Relaxed crystal structures

Ba3GeBr2 (Immm), relaxed in r2SCAN+rVV10:
{"group": "Immm", "cell": {"a": 4.835, "b": 6.666, "c": 14.318}, "sites": [["Ba", "2a", 0, 0, 0], ["Ba", "4i", 0, 0, 0.3489], ["Ge", "2d", 0.5, 0, 0.5], ["Br", "4j", 0.5, 0, 0.17]]}

BaGe (Cmcm), relaxed in r2SCAN+rVV10:
{"group": "Cmcm", "cell": {"a": 5.058, "b": 11.967, "c": 4.284}, "sites": [["Ba", "4c", 0, 0.3623, 0.25], ["Ge", "4c", 0, 0.0643, 0.25]]}

BaGeH (Cmcm), relaxed in r2SCAN+rVV10:
{"group": "Cmcm", "cell": {"a": 4.668, "b": 14.79, "c": 4.154}, "sites": [["Ba", "4c", 0, 0.3459, 0.25], ["Ge", "4c", 0, 0.045, 0.25], ["H", "4c", 0, 0.7579, 0.25]]}

BaCuGe (P63/mmc), relaxed in r2SCAN+rVV10:
{"group": "P6_3/mmc", "cell": {"a": 4.237, "c": 9.859}, "sites": [["Ba", "2a", 0, 0, 0], ["Cu", "2c", "1/3", "2/3", 0.25], ["Ge", "2d", "1/3", "2/3", 0.75]]}

BaZnGeF (P4/nmm), relaxed in r2SCAN+rVV10:
{"group": "P4/nmm", "origin": 2, "cell": {"a": 4.317, "c": 9.131}, "sites": [["Ba", "2c", 0.25, 0.25, 0.1655], ["Zn", "2b", 0.75, 0.25, 0.5], ["Ge", "2c", 0.25, 0.25, 0.6471], ["F", "2a", 0.75, 0.25, 0]]}

BaZnGe (P63/mmc), relaxed in r2SCAN+rVV10:
{"group": "P6_3/mmc", "cell": {"a": 4.402, "c": 9.713}, "sites": [["Ba", "2a", 0, 0, 0], ["Zn", "2c", "1/3", "2/3", 0.25], ["Ge", "2d", "1/3", "2/3", 0.75]]}

BaMgGeH (P4/nmm), relaxed in r2SCAN+rVV10:
{"group": "P4/nmm", "origin": 2, "cell": {"a": 4.55, "c": 9.021}, "sites": [["Ba", "2c", 0.25, 0.25, 0.152], ["Mg", "2b", 0.75, 0.25, 0.5], ["Ge", "2c", 0.25, 0.25, 0.669], ["H", "2a", 0.75, 0.25, 0]]}

BaAl2Ge2 (I4/mmm), relaxed in r2SCAN+rVV10:
{"group": "I4/mmm", "cell": {"a": 4.136, "c": 13.712}, "sites": [["Ba", "2a", 0, 0, 0], ["Al", "4d", 0, 0.5, 0.25], ["Ge", "4e", 0, 0, 0.3625]]}

BaCuGeF (P4/nmm), relaxed in PBEsol:
{"group": "P4/nmm", "origin": 2, "cell": {"a": 4.288, "c": 8.826}, "sites": [["Ba", "2c", 0.25, 0.25, 0.1699], ["Cu", "2b", 0.75, 0.25, 0.5], ["Ge", "2c", 0.25, 0.25, 0.6226], ["F", "2a", 0.75, 0.25, 0]]}

Ba2AlGeF2 (P63/mmc), relaxed in r2SCAN+rVV10:
{"group": "P6_3/mmc", "cell": {"a": 4.292, "c": 17.993}, "sites": [["Ba", "4f", "1/3", "2/3", 0.1018], ["Al", "2d", "1/3", "2/3", 0.75], ["Ge", "2b", 0, 0, 0.25], ["F", "4f", "1/3", "2/3", 0.5453]]}

BaGe2F (P4/nmm), relaxed in PBEsol:
{"group": "P4/nmm", "origin": 2, "cell": {"a": 4.46, "c": 8.747}, "sites": [["Ba", "2c", 0.25, 0.25, 0.1602], ["Ge", "2b", 0.75, 0.25, 0.5], ["Ge", "2c", 0.25, 0.25, 0.6597], ["F", "2a", 0.75, 0.25, 0]]}

BaGe2F (P4/nmm), relaxed in r2SCAN+rVV10:
{"group": "P4/nmm", "origin": 2, "cell": {"a": 4.48, "c": 8.804}, "sites": [["Ba", "2c", 0.25, 0.25, 0.1598], ["Ge", "2b", 0.75, 0.25, 0.5], ["Ge", "2c", 0.25, 0.25, 0.657], ["F", "2a", 0.75, 0.25, 0]]}

Ba2GaGe3F2 (P-4m2), relaxed in PBEsol:
{"group": "P-4m2", "cell": {"a": 4.35, "c": 9.141}, "sites": [["Ba", "2g", 0, 0.5, 0.1604], ["Ga", "1c", 0.5, 0.5, 0.5], ["Ge", "1d", 0, 0, 0.5], ["Ge", "2g", 0, 0.5, 0.6622], ["F", "1a", 0, 0, 0], ["F", "1b", 0.5, 0.5, 0]]}

Ba2Ge3AsF2 (P4mm), relaxed in PBEsol:
{"group": "P4mm", "cell": {"a": 4.599, "c": 8.26}, "sites": [["Ba", "1a", 0, 0, 0.16], ["Ba", "1b", 0.5, 0.5, 0.8415], ["Ge", "2c", 0.5, 0, 0.4942], ["Ge", "1a", 0, 0, 0.6497], ["As", "1b", 0.5, 0.5, 0.3448], ["F", "2c", 0.5, 0, 0.0009]]}

BaGe2H (P4/nmm), relaxed in r2SCAN+rVV10:
{"group": "P4/nmm", "origin": 2, "cell": {"a": 4.56, "c": 8.301}, "sites": [["Ba", "2c", 0.25, 0.25, 0.1579], ["Ge", "2b", 0.75, 0.25, 0.5], ["Ge", "2c", 0.25, 0.25, 0.663], ["H", "2a", 0.75, 0.25, 0]]}

BaSnGeH (P4/nmm), relaxed in r2SCAN+rVV10:
{"group": "P4/nmm", "origin": 2, "cell": {"a": 4.809, "c": 8.252}, "sites": [["Ba", "2c", 0.25, 0.25, 0.1422], ["Sn", "2b", 0.75, 0.25, 0.5], ["Ge", "2c", 0.25, 0.25, 0.6827], ["H", "2a", 0.75, 0.25, 0]]}

BaGeSiH (P4/nmm), relaxed in r2SCAN:
{"group": "P4/nmm", "origin": 2, "cell": {"a": 4.458, "c": 8.653}, "sites": [["Ba", "2c", 0.25, 0.25, 0.1643], ["Si", "2b", 0.75, 0.25, 0.5], ["Ge", "2c", 0.25, 0.25, 0.6463], ["H", "2a", 0.75, 0.25, 0]]}

BaSnGeF (P4/nmm), relaxed in r2SCAN+rVV10:
{"group": "P4/nmm", "origin": 2, "cell": {"a": 4.726, "c": 8.714}, "sites": [["Ba", "2c", 0.25, 0.25, 0.1447], ["Ge", "2b", 0.75, 0.25, 0.5], ["Sn", "2c", 0.25, 0.25, 0.673], ["F", "2a", 0.75, 0.25, 0]]}

BaGeSiF (P4/nmm), relaxed in r2SCAN+rVV10:
{"group": "P4/nmm", "origin": 2, "cell": {"a": 4.467, "c": 8.577}, "sites": [["Ba", "2c", 0.25, 0.25, 0.165], ["Si", "2b", 0.75, 0.25, 0.5], ["Ge", "2c", 0.25, 0.25, 0.6412], ["F", "2a", 0.75, 0.25, 0]]}
